Relaxed crystal structures

DyTl (Pm-3m), relaxed in r2SCAN:
{"group": "Pm-3m", "cell": {"a": 3.767}, "sites": [["Dy", "1a", 0, 0, 0], ["Tl", "1b", 0.5, 0.5, 0.5]]}

LiAg (Pm-3m), relaxed in r2SCAN:
{"group": "Pm-3m", "cell": {"a": 3.147}, "sites": [["Li", "1a", 0, 0, 0], ["Ag", "1b", 0.5, 0.5, 0.5]]}

NdCd (Pm-3m), relaxed in r2SCAN:
{"group": "Pm-3m", "cell": {"a": 3.842}, "sites": [["Nd", "1a", 0, 0, 0], ["Cd", "1b", 0.5, 0.5, 0.5]]}

CaCd (Pm-3m), relaxed in r2SCAN:
{"group": "Pm-3m", "cell": {"a": 3.814}, "sites": [["Ca", "1a", 0, 0, 0], ["Cd", "1b", 0.5, 0.5, 0.5]]}

RuGa (Pm-3m), relaxed in r2SCAN:
{"group": "Pm-3m", "cell": {"a": 2.999}, "sites": [["Ru", "1a", 0, 0, 0], ["Ga", "1b", 0.5, 0.5, 0.5]]}

OsAl (Pm-3m), relaxed in r2SCAN:
{"group": "Pm-3m", "cell": {"a": 2.995}, "sites": [["Os", "1a", 0, 0, 0], ["Al", "1b", 0.5, 0.5, 0.5]]}
